Relaxed surfaces of Zr6CO (R32)

Miller indices refer to the conventional cell with roughly a = 5.7 Å, c = 31.6 Å. A slab's termination, or an adsorbate's site, needn't be the most stable one. Unless it was free, the lattice is the bulk crystal's, which may come from another functional.

A (0001) slab (2 C, 2 O and 12 Zr atoms), relaxed in r2SCAN with the first 8 atoms held:
16
Lattice="5.6928 0 0 -2.8464 4.9301 0 0 0 24.2589" pbc="T T F"
O 0 0 6.631
Zr 0.866 1.611 7.602
Zr -1.884 3.374 7.602
Zr 1.018 4.875 7.602
O 0 3.287 8.839
Zr -0.872 1.629 10.176
Zr 1.872 3.36 10.176
Zr -1 4.871 10.176
C 0 0 11.502
Zr 3.835 0.043 12.887
Zr 0.966 1.588 12.887
Zr 3.738 3.3 12.887
C 2.846 1.643 14.185
Zr 1.952 0.072 15.49
Zr 4.655 1.655 15.49
Zr 1.932 3.204 15.49

A (0001) slab (2 C, 2 O and 12 Zr atoms), relaxed in r2SCAN with the first 8 atoms held:
16
Lattice="5.6928 0 0 -2.8464 4.9301 0 0 0 24.2589" pbc="T T F"
Zr 1.949 0.07 6.304
Zr 4.657 1.653 6.304
Zr 1.933 3.207 6.304
C 2.846 1.643 7.602
Zr 3.827 0.054 8.916
Zr 0.98 1.589 8.916
Zr 3.732 3.287 8.916
C 0 0 10.268
Zr -0.875 1.615 11.622
Zr 1.885 3.364 11.622
Zr -1.01 4.881 11.622
O 0 3.287 12.887
Zr 0.864 1.614 14.169
Zr -1.88 3.375 14.169
Zr 1.017 4.871 14.169
O 0 0 15.142

A (0001) slab with H added as an adsorbate (6 C, 1 H, 6 O and 36 Zr atoms), relaxed in r2SCAN with the first 24 atoms held:
49
Lattice="0 9.8601 0 -8.5391 4.9301 0 0 0 24.2589" pbc="T T F"
O 0 0 6.631
O -2.846 4.93 6.631
O -5.693 9.86 6.631
Zr -1.884 3.374 7.602
Zr -4.675 4.875 7.602
Zr -7.673 6.541 7.602
Zr -1.98 6.541 7.602
Zr -4.73 8.304 7.602
Zr -7.521 9.805 7.602
Zr -1.829 9.805 7.602
Zr -4.826 11.471 7.602
Zr -7.577 13.234 7.602
O -5.693 3.287 8.839
O 0 3.287 8.839
O -2.846 8.217 8.839
Zr -0.872 1.629 10.176
Zr -3.821 3.36 10.176
Zr -6.692 4.871 10.176
Zr -1 4.871 10.176
Zr -3.719 6.559 10.176
Zr -6.667 8.29 10.176
Zr -0.974 8.29 10.176
Zr -3.846 9.801 10.176
Zr -6.565 11.489 10.176
C -2.845 4.927 11.502
C -5.69 9.858 11.51
C -0.006 9.863 11.508
Zr -1.956 3.302 12.897
Zr -4.709 4.986 12.87
Zr -7.575 6.516 12.894
Zr -1.872 6.516 12.882
Zr -4.794 8.236 12.899
Zr -7.547 9.9 12.883
Zr -1.855 9.904 12.907
Zr -4.721 11.45 12.895
Zr -7.647 13.156 12.88
C -2.849 1.659 14.198
C -5.696 6.577 14.188
C -0.002 6.577 14.184
Zr -1.064 1.67 15.524
Zr -3.789 3.279 15.482
Zr -6.587 4.977 15.48
Zr -0.87 4.997 15.494
Zr -3.862 6.575 15.476
Zr -6.593 8.107 15.501
Zr -0.909 8.146 15.498
Zr -3.735 9.972 15.521
Zr -6.733 11.49 15.48
H -4.752 4.967 16.484

A (0001) slab with H added as an adsorbate (6 C, 1 H, 6 O and 36 Zr atoms), relaxed in r2SCAN with the first 24 atoms held:
49
Lattice="0 9.8601 0 -8.5391 4.9301 0 0 0 24.2589" pbc="T T F"
O 0 0 6.631
O -2.846 4.93 6.631
O -5.693 9.86 6.631
Zr -1.884 3.374 7.602
Zr -4.675 4.875 7.602
Zr -7.673 6.541 7.602
Zr -1.98 6.541 7.602
Zr -4.73 8.304 7.602
Zr -7.521 9.805 7.602
Zr -1.829 9.805 7.602
Zr -4.826 11.471 7.602
Zr -7.577 13.234 7.602
O -5.693 3.287 8.839
O 0 3.287 8.839
O -2.846 8.217 8.839
Zr -0.872 1.629 10.176
Zr -3.821 3.36 10.176
Zr -6.692 4.871 10.176
Zr -1 4.871 10.176
Zr -3.719 6.559 10.176
Zr -6.667 8.29 10.176
Zr -0.974 8.29 10.176
Zr -3.846 9.801 10.176
Zr -6.565 11.489 10.176
C -0.002 0.003 11.506
C -2.848 4.927 11.506
C -5.689 9.86 11.506
Zr -1.944 3.298 12.888
Zr -4.696 4.982 12.904
Zr -7.569 6.506 12.904
Zr -1.878 6.52 12.877
Zr -4.813 8.232 12.904
Zr -7.554 9.904 12.877
Zr -1.864 9.894 12.888
Zr -4.731 11.457 12.888
Zr -7.647 13.157 12.877
C -2.846 1.643 14.184
C -5.693 6.573 14.175
C 0 6.573 14.182
Zr -1.037 1.643 15.486
Zr -3.751 3.21 15.486
Zr -6.559 5.011 15.532
Zr -0.909 5.006 15.479
Zr -3.906 6.604 15.532
Zr -6.613 8.105 15.532
Zr -0.903 8.144 15.479
Zr -3.751 9.937 15.486
Zr -6.727 11.5 15.479
H -5.693 6.573 16.736

A (0001) slab with H added as an adsorbate (6 C, 1 H, 6 O and 36 Zr atoms), relaxed in r2SCAN with the first 24 atoms held:
49
Lattice="0 9.8601 0 -8.5391 4.9301 0 0 0 24.2589" pbc="T T F"
O 0 0 6.631
O -2.846 4.93 6.631
O -5.693 9.86 6.631
Zr -1.884 3.374 7.602
Zr -4.675 4.875 7.602
Zr -7.673 6.541 7.602
Zr -1.98 6.541 7.602
Zr -4.73 8.304 7.602
Zr -7.521 9.805 7.602
Zr -1.829 9.805 7.602
Zr -4.826 11.471 7.602
Zr -7.577 13.234 7.602
O -5.693 3.287 8.839
O 0 3.287 8.839
O -2.846 8.217 8.839
Zr -0.872 1.629 10.176
Zr -3.821 3.36 10.176
Zr -6.692 4.871 10.176
Zr -1 4.871 10.176
Zr -3.719 6.559 10.176
Zr -6.667 8.29 10.176
Zr -0.974 8.29 10.176
Zr -3.846 9.801 10.176
Zr -6.565 11.489 10.176
C -8.535 4.931 11.505
C -2.847 4.926 11.505
C -5.696 9.863 11.505
Zr -1.961 3.305 12.898
Zr -4.708 4.976 12.881
Zr -7.575 6.509 12.898
Zr -1.883 6.516 12.892
Zr -4.801 8.233 12.892
Zr -7.543 9.906 12.898
Zr -1.855 9.901 12.892
Zr -4.722 11.45 12.881
Zr -7.648 13.155 12.881
C -5.684 6.584 14.195
C -0.014 6.575 14.195
C -2.841 11.491 14.195
Zr -1.038 1.706 15.494
Zr -3.792 3.227 15.465
Zr -6.592 4.963 15.465
Zr -0.85 4.976 15.494
Zr -3.886 6.574 15.498
Zr -6.651 8.108 15.494
Zr -0.904 8.138 15.498
Zr -3.749 9.939 15.498
Zr -6.695 11.53 15.465
H 0 3.287 16.494

A (0001) slab with OH added as an adsorbate (6 C, 1 H, 7 O and 36 Zr atoms), relaxed in r2SCAN with the first 24 atoms held:
50
Lattice="0 9.8601 0 -8.5391 4.9301 0 0 0 24.2589" pbc="T T F"
O 0 0 6.631
O -2.846 4.93 6.631
O -5.693 9.86 6.631
Zr -1.884 3.374 7.602
Zr -4.675 4.875 7.602
Zr -7.673 6.541 7.602
Zr -1.98 6.541 7.602
Zr -4.73 8.304 7.602
Zr -7.521 9.805 7.602
Zr -1.829 9.805 7.602
Zr -4.826 11.471 7.602
Zr -7.577 13.234 7.602
O -5.693 3.287 8.839
O 0 3.287 8.839
O -2.846 8.217 8.839
Zr -0.872 1.629 10.176
Zr -3.821 3.36 10.176
Zr -6.692 4.871 10.176
Zr -1 4.871 10.176
Zr -3.719 6.559 10.176
Zr -6.667 8.29 10.176
Zr -0.974 8.29 10.176
Zr -3.846 9.801 10.176
Zr -6.565 11.489 10.176
C -2.846 4.922 11.503
C -5.691 9.855 11.508
C -0.009 9.862 11.507
Zr -1.948 3.306 12.905
Zr -4.701 4.99 12.887
Zr -7.572 6.511 12.897
Zr -1.877 6.523 12.867
Zr -4.79 8.234 12.897
Zr -7.549 9.912 12.873
Zr -1.856 9.915 12.907
Zr -4.716 11.446 12.895
Zr -7.63 13.166 12.868
C -2.849 1.661 14.209
C -5.692 6.585 14.199
C -0.012 6.608 14.168
Zr -1.053 1.668 15.534
Zr -3.78 3.251 15.526
Zr -6.587 5.012 15.511
Zr -0.877 5.016 15.455
Zr -3.885 6.613 15.507
Zr -6.621 8.154 15.472
Zr -0.906 8.167 15.485
Zr -3.73 9.967 15.535
Zr -6.735 11.499 15.45
O -4.698 4.921 16.772
H -4.726 4.958 17.735

A (0001) slab with OH added as an adsorbate (6 C, 1 H, 7 O and 36 Zr atoms), relaxed in r2SCAN with the first 24 atoms held:
50
Lattice="0 9.8601 0 -8.5391 4.9301 0 0 0 24.2589" pbc="T T F"
O 0 0 6.631
O -2.846 4.93 6.631
O -5.693 9.86 6.631
Zr -1.884 3.374 7.602
Zr -4.675 4.875 7.602
Zr -7.673 6.541 7.602
Zr -1.98 6.541 7.602
Zr -4.73 8.304 7.602
Zr -7.521 9.805 7.602
Zr -1.829 9.805 7.602
Zr -4.826 11.471 7.602
Zr -7.577 13.234 7.602
O -5.693 3.287 8.839
O 0 3.287 8.839
O -2.846 8.217 8.839
Zr -0.872 1.629 10.176
Zr -3.821 3.36 10.176
Zr -6.692 4.871 10.176
Zr -1 4.871 10.176
Zr -3.719 6.559 10.176
Zr -6.667 8.29 10.176
Zr -0.974 8.29 10.176
Zr -3.846 9.801 10.176
Zr -6.565 11.489 10.176
C -2.852 4.93 11.505
C -5.69 9.865 11.505
C -8.536 14.785 11.505
Zr -1.952 3.301 12.897
Zr -4.703 4.966 12.902
Zr -7.575 6.518 12.897
Zr -1.871 6.513 12.874
Zr -4.809 8.224 12.874
Zr -7.55 9.9 12.897
Zr -1.859 9.913 12.873
Zr -4.733 11.45 12.902
Zr -7.642 13.164 12.902
C -2.839 1.654 14.19
C -5.706 6.574 14.191
C -8.532 11.491 14.191
Zr -3.836 6.599 15.437
Zr -0.95 8.167 15.437
Zr -3.751 9.883 15.436
Zr -1.04 1.631 15.506
Zr -3.794 3.169 15.524
Zr -6.539 4.989 15.524
Zr -0.913 5.015 15.506
Zr -6.585 8.142 15.507
Zr -6.742 11.56 15.524
O -5.691 13.145 16.762
H -5.693 13.143 17.727

A (0001) slab with OH added as an adsorbate (6 C, 1 H, 7 O and 36 Zr atoms), relaxed in r2SCAN with the first 24 atoms held:
50
Lattice="0 9.8601 0 -8.5391 4.9301 0 0 0 24.2589" pbc="T T F"
Zr -1.035 1.653 6.304
Zr -3.76 3.207 6.304
Zr -6.59 5 6.304
Zr -0.897 5 6.304
Zr -3.882 6.583 6.304
Zr -6.606 8.137 6.304
Zr -0.914 8.137 6.304
Zr -3.744 9.93 6.304
Zr -6.728 11.513 6.304
C -2.846 1.643 7.602
C -5.693 6.573 7.602
C 0 6.573 7.602
Zr -1.96 3.287 8.916
Zr -4.713 4.985 8.916
Zr -7.559 6.519 8.916
Zr -1.866 6.519 8.916
Zr -4.807 8.217 8.916
Zr -7.559 9.915 8.916
Zr -1.866 9.915 8.916
Zr -4.713 11.449 8.916
Zr -7.653 13.147 8.916
C 0 0 10.268
C -2.846 4.93 10.268
C -5.693 9.86 10.268
Zr -0.886 1.611 11.613
Zr -1.008 4.892 11.614
Zr -3.724 6.557 11.62
Zr -6.645 8.287 11.614
Zr -0.971 8.287 11.62
Zr -3.845 9.806 11.62
Zr -3.811 3.377 11.652
Zr -6.711 4.871 11.652
Zr -6.556 11.472 11.652
O -5.693 3.287 12.924
O 0 3.287 12.865
O -2.847 8.217 12.879
Zr -1.868 3.385 14.141
Zr -7.69 6.55 14.141
Zr -7.52 9.785 14.14
Zr -4.665 4.904 14.193
Zr -1.994 6.556 14.178
Zr -4.712 8.309 14.178
Zr -1.834 9.786 14.178
Zr -4.807 11.449 14.193
Zr -7.607 13.228 14.192
O -2.836 4.894 15.163
O -8.513 4.957 15.163
O -5.729 9.869 15.163
O -5.693 3.287 15.453
H -5.693 3.289 16.416

A (0001) slab (2 C, 2 O and 12 Zr atoms), relaxed in RPBE with the first 9 atoms held:
16
Lattice="5.7284 0 0 -2.8642 4.961 0 0 0 24.3228" pbc="T T F"
O 0 0 6.628
Zr 0.877 1.619 7.62
Zr -1.901 3.392 7.62
Zr 1.024 4.911 7.62
O 0 3.307 8.864
Zr -0.879 1.636 10.216
Zr 1.887 3.382 10.216
Zr -1.008 4.904 10.216
C 0 0 11.538
Zr 3.859 0.044 12.934
Zr 0.973 1.596 12.934
Zr 3.76 3.32 12.934
C 2.864 1.654 14.231
Zr 1.966 0.076 15.55
Zr 4.679 1.665 15.55
Zr 1.947 3.22 15.55

A (0001) slab with H added as an adsorbate (2 C, 1 H, 2 O and 12 Zr atoms), relaxed in RPBE with the first 9 atoms held:
17
Lattice="5.7284 0 0 -2.8642 4.961 0 0 0 24.3228" pbc="T T F"
O 0 0 6.628
Zr 0.877 1.619 7.62
Zr -1.901 3.392 7.62
Zr 1.024 4.911 7.62
O 0 3.307 8.864
Zr -0.879 1.636 10.216
Zr 1.887 3.382 10.216
Zr -1.008 4.904 10.216
C 0 0 11.538
Zr 3.866 0.051 12.936
Zr 0.976 1.587 12.936
Zr 3.751 3.322 12.936
C 2.864 1.654 14.256
Zr 1.995 0.027 15.536
Zr 4.708 1.714 15.536
Zr 1.89 3.22 15.536
H 0 3.307 16.55

A (0001) slab with H added as an adsorbate (2 C, 1 H, 2 O and 12 Zr atoms), relaxed in RPBE with the first 9 atoms held:
17
Lattice="5.7284 0 0 -2.8642 4.961 0 0 0 24.3228" pbc="T T F"
O 0 0 6.628
Zr 0.877 1.619 7.62
Zr -1.901 3.392 7.62
Zr 1.024 4.911 7.62
O 0 3.307 8.864
Zr -0.879 1.636 10.216
Zr 1.887 3.382 10.216
Zr -1.008 4.904 10.216
C 0 0 11.538
Zr 3.856 0.048 12.933
Zr 0.979 1.596 12.935
Zr 3.755 3.315 12.934
C 2.865 1.652 14.212
Zr 1.971 0.093 15.574
Zr 4.662 1.656 15.576
Zr 1.963 3.207 15.574
H 2.861 1.658 16.785

A (0001) slab with OH added as an adsorbate (2 C, 1 H, 3 O and 12 Zr atoms), relaxed in RPBE with the first 9 atoms held:
18
Lattice="5.7284 0 0 -2.8642 4.961 0 0 0 24.3228" pbc="T T F"
O 0 0 6.628
Zr 0.877 1.619 7.62
Zr -1.901 3.392 7.62
Zr 1.024 4.911 7.62
O 0 3.307 8.864
Zr -0.879 1.636 10.216
Zr 1.887 3.382 10.216
Zr -1.008 4.904 10.216
C 0 0 11.538
Zr 3.873 0.075 12.938
Zr 0.995 1.593 12.93
Zr 3.791 3.332 12.933
C 2.861 1.703 14.246
Zr 1.935 3.302 15.54
Zr 1.98 0.132 15.57
Zr 4.668 1.701 15.561
O 3.855 0.014 16.859
H 3.837 0.051 17.83

A (0001) slab with OH added as an adsorbate (2 C, 1 H, 3 O and 12 Zr atoms), relaxed in RPBE with the first 9 atoms held:
18
Lattice="5.7284 0 0 -2.8642 4.961 0 0 0 24.3228" pbc="T T F"
O 0 0 6.628
Zr 0.877 1.619 7.62
Zr -1.901 3.392 7.62
Zr 1.024 4.911 7.62
O 0 3.307 8.864
Zr -0.879 1.636 10.216
Zr 1.887 3.382 10.216
Zr -1.008 4.904 10.216
C 0 0 11.538
Zr 3.861 0.043 12.938
Zr 0.971 1.595 12.939
Zr 3.759 3.321 12.939
C 2.863 1.653 14.236
Zr 1.981 0.035 15.533
Zr 4.707 1.692 15.531
Zr 1.906 3.228 15.532
O -0.001 3.303 16.808
H -0.001 3.303 17.779

A (0001) slab with OH added as an adsorbate (2 C, 1 H, 3 O and 12 Zr atoms), relaxed in RPBE with the first 9 atoms held:
18
Lattice="5.7284 0 0 -2.8642 4.961 0 0 0 24.3228" pbc="T T F"
O 0 0 6.628
Zr 0.877 1.619 7.62
Zr -1.901 3.392 7.62
Zr 1.024 4.911 7.62
O 0 3.307 8.864
Zr -0.879 1.636 10.216
Zr 1.887 3.382 10.216
Zr -1.008 4.904 10.216
C 0 0 11.538
Zr 3.856 0.047 12.934
Zr 0.979 1.595 12.936
Zr 3.755 3.314 12.935
C 2.865 1.651 14.228
Zr 1.949 0.054 15.556
Zr 4.704 1.658 15.558
Zr 1.939 3.243 15.558
O 2.864 1.65 16.937
H 2.865 1.651 17.907

A (0001) slab with N added as an adsorbate (2 C, 1 N, 2 O and 12 Zr atoms), relaxed in RPBE with the first 9 atoms held:
17
Lattice="5.7284 0 0 -2.8642 4.961 0 0 0 24.3228" pbc="T T F"
O 0 0 6.628
Zr 0.877 1.619 7.62
Zr -1.901 3.392 7.62
Zr 1.024 4.911 7.62
O 0 3.307 8.864
Zr -0.879 1.636 10.216
Zr 1.887 3.382 10.216
Zr -1.008 4.904 10.216
C 0 0 11.538
Zr 3.859 0.058 12.929
Zr 0.985 1.59 12.929
Zr 3.749 3.313 12.929
C 2.864 1.654 14.251
Zr -0.974 1.705 15.6
Zr 1.875 3.265 15.6
Zr -0.901 4.952 15.6
N 0 3.307 16.462

A (0001) slab with N added as an adsorbate (2 C, 1 N, 2 O and 12 Zr atoms), relaxed in RPBE with the first 9 atoms held:
17
Lattice="5.7284 0 0 -2.8642 4.961 0 0 0 24.3228" pbc="T T F"
O 0 0 6.628
Zr 0.877 1.619 7.62
Zr -1.901 3.392 7.62
Zr 1.024 4.911 7.62
O 0 3.307 8.864
Zr -0.879 1.636 10.216
Zr 1.887 3.382 10.216
Zr -1.008 4.904 10.216
C 0 0 11.538
Zr 3.877 0.034 12.948
Zr 0.998 1.577 12.928
Zr 3.77 3.296 12.852
C 2.897 1.656 14.26
Zr 1.927 0.031 15.589
Zr 1.968 3.188 15.605
Zr 4.643 1.673 15.685
N -1.909 3.356 16.499
